Relaxed surfaces of Ti5Li11O16 (P-1)

Miller indices refer to the conventional cell with roughly a = 5.1 Å, b = 5.1 Å, c = 11.8 Å, alpha = 106.8°, beta = 90.0°, gamma = 99.6°. A slab's termination, or an adsorbate's site, needn't be the most stable one. Unless it was free, the lattice is the bulk crystal's, which may come from another functional.

A (1-24) slab with H added as an adsorbate (1 H, 44 Li, 64 O and 20 Ti atoms, net moment 3 μB), relaxed in r2SCAN with the first 64 atoms held:
129
Lattice="10.492 0 0 1.625 12.911 0 0 0 21.1594" pbc="T T F"
O 6.72 7.425 5.933
O 10.26 2.135 6.043
O 3.452 2.649 5.958
O 7.621 3.839 6.006
O 3.104 6.983 6.012
O 1.82 10.766 6.036
O 5.972 11.954 6.019
Li 8.219 1.931 6.124
Li 8.617 8.143 6.14
Li 6.539 10.024 6.076
O 8.579 10.155 6.07
Li 10.477 0.161 6.226
Li 5.585 3.303 6.183
Li 9.689 4.084 6.156
Li 3.305 4.881 6.186
Li 1.09 6.732 6.163
O 11.02 8.725 6.163
Li 2.498 8.864 6.243
Li 8.016 12.172 6.182
O 2.007 0.515 6.305
O 5.859 1.322 6.341
O 5.282 5.329 6.337
O 9.128 6.146 6.325
Ti 10.362 10.449 6.325
Li 4.053 11.337 6.259
O 10.169 12.462 6.318
Ti 3.953 0.774 6.354
Ti 1.53 2.426 6.359
O 1.332 4.393 6.352
Ti 7.213 5.555 6.352
Ti 4.845 7.246 6.419
O 4.655 9.27 6.455
O 4.086 0.859 8.2
Ti 6.072 1.338 8.215
O 8.001 1.617 8.207
O 1.56 2.564 8.205
Ti 1.274 4.575 8.243
O 7.369 5.66 8.196
Ti 9.337 6.137 8.179
O 11.259 6.438 8.186
Li 6.866 7.789 8.247
O 6.349 9.724 8.191
Li 8.355 10.166 8.214
O 10.403 10.629 8.176
Li 1.994 10.882 8.197
Ti 10.097 12.621 8.185
Li 1.893 0.332 8.326
Li 10.032 2.157 8.333
Li 3.62 2.886 8.323
O 9.784 4.254 8.319
O 4.861 7.355 8.264
Li 11.056 8.544 8.275
O 2.538 8.924 8.315
Li 6.062 11.726 8.327
O 8.154 12.334 8.289
O 10.349 0.069 8.407
O 5.672 3.197 8.425
Li 7.734 3.673 8.368
O 3.13 4.906 8.433
Li 5.185 5.214 8.372
Li 2.83 6.954 8.406
O 8.843 8.04 8.352
Ti 4.293 9.366 8.386
O 4.006 11.242 8.428
O 5.983 1.357 10.233
O 9.288 6.214 10.226
O 10.16 12.555 10.227
O 1.884 0.306 10.335
Li 3.933 0.882 10.293
Li 8.038 1.663 10.34
Li 1.63 2.401 10.325
Li 9.762 4.201 10.326
O 1.301 4.501 10.254
Li 7.219 5.733 10.329
Li 11.288 6.572 10.283
Ti 8.992 8.097 10.28
O 4.45 9.427 10.302
Li 10.476 10.498 10.267
Li 8.107 12.243 10.288
Ti 5.579 3.216 10.44
O 5.121 5.14 10.372
Li 4.948 7.291 10.433
O 10.768 8.508 10.371
Li 2.265 8.931 10.385
Li 6.422 9.66 10.448
O 8.447 10.098 10.402
Ti 12.014 12.887 10.414
O 10.104 1.991 10.45
O 3.652 2.941 10.454
O 7.564 3.691 10.456
Ti 3.18 4.849 10.511
O 2.82 6.854 10.513
O 6.955 7.733 10.48
O 2.037 11.03 10.463
Ti 3.962 11.34 10.469
O 5.928 11.802 10.46
O 8.621 8.176 12.203
Ti 8.46 10.215 12.249
O 10.336 0.158 12.305
Ti 10.132 2.128 12.297
O 5.788 3.224 12.315
Ti 7.693 3.763 12.304
O 9.63 4.02 12.346
O 3.125 5.009 12.348
Li 9.216 6.079 12.333
O 4.164 11.342 12.325
Ti 6.082 11.9 12.307
O 8.023 12.125 12.32
Li 1.142 4.462 12.417
Ti 2.94 7.093 12.351
Li 10.939 8.573 12.395
Li 1.984 0.473 12.497
Li 6.078 1.244 12.47
Li 3.446 2.632 12.537
Li 5.258 5.286 12.471
O 2.413 8.811 12.493
Li 4.514 9.333 12.497
Li 1.789 10.736 12.492
Li 9.991 12.594 12.471
O 1.396 2.427 12.619
O 7.307 5.496 12.643
O 4.711 7.285 12.573
Li 6.737 7.442 12.566
O 4.058 0.71 12.658
O 8.198 1.885 12.693
O 6.577 10.04 12.726
O 10.205 10.443 12.659
O 0.862 6.547 12.85
H 11.213 6.51 13.802

A (1-24) slab with H added as an adsorbate (1 H, 44 Li, 64 O and 20 Ti atoms, net moment 3 μB), relaxed in r2SCAN with the first 64 atoms held:
129
Lattice="10.492 0 0 1.625 12.911 0 0 0 21.1594" pbc="T T F"
O 6.72 7.425 5.933
O 10.26 2.135 6.043
O 3.452 2.649 5.958
O 7.621 3.839 6.006
O 3.104 6.983 6.012
O 1.82 10.766 6.036
O 5.972 11.954 6.019
Li 8.219 1.931 6.124
Li 8.617 8.143 6.14
Li 6.539 10.024 6.076
O 8.579 10.155 6.07
Li 10.477 0.161 6.226
Li 5.585 3.303 6.183
Li 9.689 4.084 6.156
Li 3.305 4.881 6.186
Li 1.09 6.732 6.163
O 11.02 8.725 6.163
Li 2.498 8.864 6.243
Li 8.016 12.172 6.182
O 2.007 0.515 6.305
O 5.859 1.322 6.341
O 5.282 5.329 6.337
O 9.128 6.146 6.325
Ti 10.362 10.449 6.325
Li 4.053 11.337 6.259
O 10.169 12.462 6.318
Ti 3.953 0.774 6.354
Ti 1.53 2.426 6.359
O 1.332 4.393 6.352
Ti 7.213 5.555 6.352
Ti 4.845 7.246 6.419
O 4.655 9.27 6.455
O 4.086 0.859 8.2
Ti 6.072 1.338 8.215
O 8.001 1.617 8.207
O 1.56 2.564 8.205
Ti 1.274 4.575 8.243
O 7.369 5.66 8.196
Ti 9.337 6.137 8.179
O 11.259 6.438 8.186
Li 6.866 7.789 8.247
O 6.349 9.724 8.191
Li 8.355 10.166 8.214
O 10.403 10.629 8.176
Li 1.994 10.882 8.197
Ti 10.097 12.621 8.185
Li 1.893 0.332 8.326
Li 10.032 2.157 8.333
Li 3.62 2.886 8.323
O 9.784 4.254 8.319
O 4.861 7.355 8.264
Li 11.056 8.544 8.275
O 2.538 8.924 8.315
Li 6.062 11.726 8.327
O 8.154 12.334 8.289
O 10.349 0.069 8.407
O 5.672 3.197 8.425
Li 7.734 3.673 8.368
O 3.13 4.906 8.433
Li 5.185 5.214 8.372
Li 2.83 6.954 8.406
O 8.843 8.04 8.352
Ti 4.293 9.366 8.386
O 4.006 11.242 8.428
O 5.989 1.358 10.235
O 1.319 4.471 10.239
O 9.283 6.219 10.227
O 10.157 12.559 10.224
O 1.879 0.304 10.337
Li 3.935 0.882 10.297
Li 8.044 1.665 10.342
Li 1.62 2.4 10.331
Li 9.766 4.217 10.332
Ti 9.002 8.092 10.286
Li 2.24 8.953 10.285
O 4.419 9.417 10.316
Li 10.454 10.505 10.257
Li 8.106 12.239 10.289
O 3.657 2.936 10.445
Ti 5.614 3.219 10.448
Ti 3.199 4.804 10.443
O 5.125 5.132 10.362
Li 7.233 5.753 10.351
O 10.772 8.536 10.377
Li 6.421 9.662 10.444
O 8.441 10.104 10.403
Ti 12.012 12.894 10.409
O 10.103 1.987 10.456
O 7.57 3.698 10.464
Li 11.281 6.558 10.505
O 2.834 6.846 10.52
Li 4.897 7.31 10.528
O 6.947 7.74 10.501
O 2.027 11.025 10.468
Ti 3.958 11.338 10.484
O 5.922 11.796 10.457
O 8.635 8.19 12.211
Ti 8.455 10.208 12.25
O 10.329 0.143 12.305
Ti 10.136 2.131 12.306
O 5.799 3.227 12.315
Ti 7.708 3.781 12.32
O 3.152 4.968 12.337
O 4.167 11.348 12.328
Ti 6.084 11.905 12.305
O 8.012 12.133 12.321
O 9.642 4.021 12.351
Li 9.35 6.106 12.438
Ti 2.81 6.867 12.354
Li 10.894 8.507 12.44
Li 1.99 0.475 12.498
Li 6.064 1.25 12.477
Li 3.432 2.64 12.541
Li 1.125 4.536 12.472
Li 5.244 5.319 12.498
Li 4.568 9.277 12.482
Li 1.657 10.886 12.461
Li 9.96 12.625 12.479
O 4.054 0.718 12.645
O 1.397 2.415 12.628
O 0.973 6.586 12.593
O 4.627 7.275 12.627
Li 6.716 7.438 12.601
O 8.207 1.892 12.707
O 7.315 5.5 12.665
O 6.569 10.039 12.721
O 10.189 10.473 12.671
O 2.388 8.937 12.765
H 2.459 9.014 13.723

A (1-24) slab (44 Li, 64 O and 20 Ti atoms, net moment 4 μB), relaxed in r2SCAN with the first 64 atoms held:
128
Lattice="10.492 0 0 1.625 12.911 0 0 0 21.1594" pbc="T T F"
O 6.72 7.425 5.933
O 10.26 2.135 6.043
O 3.452 2.649 5.958
O 7.621 3.839 6.006
O 3.104 6.983 6.012
O 1.82 10.766 6.036
O 5.972 11.954 6.019
Li 8.219 1.931 6.124
Li 8.617 8.143 6.14
Li 6.539 10.024 6.076
O 8.579 10.155 6.07
Li 10.477 0.161 6.226
Li 5.585 3.303 6.183
Li 9.689 4.084 6.156
Li 3.305 4.881 6.186
Li 1.09 6.732 6.163
O 11.02 8.725 6.163
Li 2.498 8.864 6.243
Li 8.016 12.172 6.182
O 2.007 0.515 6.305
O 5.859 1.322 6.341
O 5.282 5.329 6.337
O 9.128 6.146 6.325
Ti 10.362 10.449 6.325
Li 4.053 11.337 6.259
O 10.169 12.462 6.318
Ti 3.953 0.774 6.354
Ti 1.53 2.426 6.359
O 1.332 4.393 6.352
Ti 7.213 5.555 6.352
Ti 4.845 7.246 6.419
O 4.655 9.27 6.455
O 4.086 0.859 8.2
Ti 6.072 1.338 8.215
O 8.001 1.617 8.207
O 1.56 2.564 8.205
Ti 1.274 4.575 8.243
O 7.369 5.66 8.196
Ti 9.337 6.137 8.179
O 11.259 6.438 8.186
Li 6.866 7.789 8.247
O 6.349 9.724 8.191
Li 8.355 10.166 8.214
O 10.403 10.629 8.176
Li 1.994 10.882 8.197
Ti 10.097 12.621 8.185
Li 1.893 0.332 8.326
Li 10.032 2.157 8.333
Li 3.62 2.886 8.323
O 9.784 4.254 8.319
O 4.861 7.355 8.264
Li 11.056 8.544 8.275
O 2.538 8.924 8.315
Li 6.062 11.726 8.327
O 8.154 12.334 8.289
O 10.349 0.069 8.407
O 5.672 3.197 8.425
Li 7.734 3.673 8.368
O 3.13 4.906 8.433
Li 5.185 5.214 8.372
Li 2.83 6.954 8.406
O 8.843 8.04 8.352
Ti 4.293 9.366 8.386
O 4.006 11.242 8.428
O 5.99 1.356 10.234
O 9.283 6.223 10.231
O 10.158 12.559 10.226
O 1.879 0.299 10.34
Li 3.929 0.88 10.291
Li 8.044 1.666 10.335
Li 1.632 2.395 10.325
Li 9.769 4.219 10.333
O 1.316 4.482 10.253
Li 7.224 5.739 10.338
Ti 8.994 8.097 10.273
O 10.749 8.541 10.342
O 4.445 9.424 10.308
Li 10.459 10.509 10.253
Li 8.104 12.25 10.287
Ti 5.591 3.216 10.444
O 5.136 5.13 10.369
Li 4.935 7.301 10.444
Li 2.23 8.923 10.383
Li 6.424 9.674 10.407
O 8.427 10.107 10.396
Ti 12.014 12.888 10.415
O 10.104 1.99 10.454
O 3.663 2.937 10.452
O 7.578 3.691 10.459
Ti 3.191 4.844 10.474
Li 11.293 6.587 10.466
O 2.886 6.834 10.482
O 6.94 7.742 10.469
O 2.029 11.026 10.473
Ti 3.952 11.327 10.481
O 5.919 11.803 10.463
O 8.637 8.194 12.207
Ti 8.442 10.217 12.241
O 10.332 0.162 12.307
Ti 10.134 2.126 12.3
O 5.805 3.23 12.318
Ti 7.711 3.777 12.304
O 3.12 5.004 12.343
Ti 2.928 7.015 12.334
O 4.161 11.319 12.334
Ti 6.075 11.907 12.308
O 8.006 12.135 12.321
O 9.656 4.037 12.355
Li 1.187 4.388 12.431
Li 9.231 6.126 12.398
Li 10.787 8.597 12.418
Li 1.978 0.471 12.502
Li 6.075 1.249 12.473
Li 3.451 2.625 12.534
Li 5.278 5.299 12.47
O 2.268 8.738 12.496
Li 4.666 9.322 12.516
Li 1.705 10.726 12.496
Li 9.982 12.585 12.474
O 1.405 2.418 12.614
O 7.317 5.511 12.632
O 0.975 6.694 12.616
O 4.713 7.311 12.583
Li 6.744 7.448 12.578
O 4.045 0.714 12.653
O 8.211 1.904 12.702
O 6.568 10.038 12.729
O 10.183 10.482 12.65

A (1-24) slab (44 Li, 64 O and 20 Ti atoms, net moment 4 μB), relaxed in HSE06+D4 with the first 64 atoms held:
128
Lattice="10.492 0 0 1.625 12.911 0 0 0 21.1594" pbc="T T F"
O 6.72 7.425 5.933
O 10.26 2.135 6.043
O 3.452 2.649 5.958
O 7.621 3.839 6.006
O 3.104 6.983 6.012
O 1.82 10.766 6.036
O 5.972 11.954 6.019
Li 8.219 1.931 6.124
Li 8.617 8.143 6.14
Li 6.539 10.024 6.076
O 8.579 10.155 6.07
Li 10.477 0.161 6.226
Li 5.585 3.303 6.183
Li 9.689 4.084 6.156
Li 3.305 4.881 6.186
Li 1.09 6.732 6.163
O 11.02 8.725 6.163
Li 2.498 8.864 6.243
Li 8.016 12.172 6.182
O 2.007 0.515 6.305
O 5.859 1.322 6.341
O 5.282 5.329 6.337
O 9.128 6.146 6.325
Ti 10.362 10.449 6.325
Li 4.053 11.337 6.259
O 10.169 12.462 6.318
Ti 3.953 0.774 6.354
Ti 1.53 2.426 6.359
O 1.332 4.393 6.352
Ti 7.213 5.555 6.352
Ti 4.845 7.246 6.419
O 4.655 9.27 6.455
O 4.086 0.859 8.2
Ti 6.072 1.338 8.215
O 8.001 1.617 8.207
O 1.56 2.564 8.205
Ti 1.274 4.575 8.243
O 7.369 5.66 8.196
Ti 9.337 6.137 8.179
O 11.259 6.438 8.186
Li 6.866 7.789 8.247
O 6.349 9.724 8.191
Li 8.355 10.166 8.214
O 10.403 10.629 8.176
Li 1.994 10.882 8.197
Ti 10.097 12.621 8.185
Li 1.893 0.332 8.326
Li 10.032 2.157 8.333
Li 3.62 2.886 8.323
O 9.784 4.254 8.319
O 4.861 7.355 8.264
Li 11.056 8.544 8.275
O 2.538 8.924 8.315
Li 6.062 11.726 8.327
O 8.154 12.334 8.289
O 10.349 0.069 8.407
O 5.672 3.197 8.425
Li 7.734 3.673 8.368
O 3.13 4.906 8.433
Li 5.185 5.214 8.372
Li 2.83 6.954 8.406
O 8.843 8.04 8.352
Ti 4.293 9.366 8.386
O 4.006 11.242 8.428
O 5.988 1.363 10.206
O 1.322 4.481 10.227
O 9.282 6.231 10.206
Li 10.453 10.508 10.22
O 10.166 12.554 10.197
O 1.87 0.289 10.32
Li 3.927 0.879 10.257
Li 8.046 1.669 10.304
Li 1.628 2.389 10.289
Li 9.783 4.232 10.306
Li 7.227 5.721 10.3
Ti 9.007 8.105 10.253
O 10.743 8.54 10.319
O 4.455 9.435 10.284
Li 8.11 12.256 10.261
O 10.106 1.975 10.42
O 3.667 2.944 10.435
Ti 5.587 3.217 10.419
O 7.565 3.692 10.426
O 5.127 5.119 10.352
Li 11.299 6.591 10.421
Li 4.915 7.286 10.421
O 6.928 7.731 10.444
Li 2.214 8.921 10.355
Li 6.411 9.675 10.434
O 8.418 10.092 10.362
O 5.908 11.807 10.428
Ti 12.017 12.885 10.39
Ti 3.193 4.842 10.451
O 2.89 6.826 10.455
O 2.036 11.033 10.456
Ti 3.95 11.331 10.456
Ti 10.13 2.122 12.25
O 8.601 8.195 12.15
Ti 8.439 10.213 12.195
O 10.319 0.17 12.264
O 5.821 3.224 12.275
Ti 7.714 3.77 12.255
O 9.653 4.026 12.295
O 3.105 5.016 12.301
Li 9.203 6.117 12.334
Ti 2.936 7.027 12.291
O 4.18 11.323 12.291
Ti 6.079 11.915 12.256
O 8.003 12.127 12.262
Li 6.076 1.247 12.414
Li 1.193 4.355 12.37
Li 5.273 5.285 12.427
Li 10.78 8.607 12.378
O 2.25 8.715 12.447
Li 1.678 10.681 12.442
Li 9.979 12.566 12.411
Li 1.968 0.462 12.452
Li 3.422 2.581 12.481
O 4.71 7.308 12.541
Li 4.685 9.321 12.472
O 4.048 0.708 12.601
O 8.218 1.913 12.645
O 1.392 2.407 12.565
O 7.321 5.491 12.593
O 0.982 6.707 12.597
Li 6.747 7.397 12.558
O 10.167 10.476 12.594
O 6.57 10.056 12.671

A (1-24) slab with H added as an adsorbate (1 H, 44 Li, 64 O and 20 Ti atoms, net moment 3 μB), relaxed in HSE06+D4 with the first 64 atoms held:
129
Lattice="10.492 0 0 1.625 12.911 0 0 0 21.1594" pbc="T T F"
O 6.72 7.425 5.933
O 10.26 2.135 6.043
O 3.452 2.649 5.958
O 7.621 3.839 6.006
O 3.104 6.983 6.012
O 1.82 10.766 6.036
O 5.972 11.954 6.019
Li 8.219 1.931 6.124
Li 8.617 8.143 6.14
Li 6.539 10.024 6.076
O 8.579 10.155 6.07
Li 10.477 0.161 6.226
Li 5.585 3.303 6.183
Li 9.689 4.084 6.156
Li 3.305 4.881 6.186
Li 1.09 6.732 6.163
O 11.02 8.725 6.163
Li 2.498 8.864 6.243
Li 8.016 12.172 6.182
O 2.007 0.515 6.305
O 5.859 1.322 6.341
O 5.282 5.329 6.337
O 9.128 6.146 6.325
Ti 10.362 10.449 6.325
Li 4.053 11.337 6.259
O 10.169 12.462 6.318
Ti 3.953 0.774 6.354
Ti 1.53 2.426 6.359
O 1.332 4.393 6.352
Ti 7.213 5.555 6.352
Ti 4.845 7.246 6.419
O 4.655 9.27 6.455
O 4.086 0.859 8.2
Ti 6.072 1.338 8.215
O 8.001 1.617 8.207
O 1.56 2.564 8.205
Ti 1.274 4.575 8.243
O 7.369 5.66 8.196
Ti 9.337 6.137 8.179
O 11.259 6.438 8.186
Li 6.866 7.789 8.247
O 6.349 9.724 8.191
Li 8.355 10.166 8.214
O 10.403 10.629 8.176
Li 1.994 10.882 8.197
Ti 10.097 12.621 8.185
Li 1.893 0.332 8.326
Li 10.032 2.157 8.333
Li 3.62 2.886 8.323
O 9.784 4.254 8.319
O 4.861 7.355 8.264
Li 11.056 8.544 8.275
O 2.538 8.924 8.315
Li 6.062 11.726 8.327
O 8.154 12.334 8.289
O 10.349 0.069 8.407
O 5.672 3.197 8.425
Li 7.734 3.673 8.368
O 3.13 4.906 8.433
Li 5.185 5.214 8.372
Li 2.83 6.954 8.406
O 8.843 8.04 8.352
Ti 4.293 9.366 8.386
O 4.006 11.242 8.428
O 5.98 1.364 10.204
O 1.308 4.499 10.227
O 9.29 6.223 10.199
Li 10.472 10.496 10.237
O 10.169 12.552 10.198
O 1.876 0.296 10.313
Li 3.93 0.881 10.26
Li 8.041 1.664 10.308
Li 1.628 2.395 10.292
Li 9.773 4.209 10.298
O 5.113 5.126 10.35
Li 7.222 5.721 10.3
Li 11.289 6.576 10.251
Ti 9.003 8.102 10.259
O 10.761 8.507 10.349
Li 2.251 8.931 10.349
O 4.458 9.437 10.278
Li 8.113 12.247 10.259
O 10.109 1.977 10.416
O 3.657 2.947 10.435
Ti 5.576 3.216 10.413
O 7.551 3.689 10.422
Li 4.931 7.275 10.407
O 8.441 10.084 10.366
O 2.042 11.039 10.446
Ti 3.959 11.344 10.445
O 5.915 11.803 10.425
Ti 12.017 12.886 10.388
Ti 3.181 4.845 10.482
O 2.822 6.841 10.482
O 6.952 7.726 10.466
Li 6.411 9.653 10.475
O 8.575 8.17 12.144
Ti 10.131 2.128 12.245
Ti 8.457 10.211 12.2
O 10.324 0.17 12.26
O 5.804 3.214 12.27
Ti 7.696 3.756 12.253
O 9.626 4.011 12.284
O 3.118 5.018 12.303
Li 9.204 6.067 12.278
Ti 2.939 7.09 12.304
O 4.179 11.343 12.282
Ti 6.086 11.905 12.255
O 8.021 12.117 12.257
Li 1.979 0.469 12.445
Li 6.077 1.239 12.409
Li 1.138 4.461 12.365
Li 5.256 5.274 12.418
Li 10.939 8.57 12.351
O 2.407 8.796 12.44
Li 4.509 9.332 12.448
Li 1.762 10.704 12.434
Li 9.986 12.585 12.409
Li 3.424 2.598 12.481
O 4.699 7.281 12.523
Li 6.734 7.397 12.534
O 4.062 0.701 12.605
O 8.207 1.895 12.635
O 1.383 2.422 12.567
O 7.312 5.476 12.596
O 10.187 10.436 12.602
O 6.581 10.061 12.674
O 0.866 6.547 12.802
H 11.211 6.514 13.749
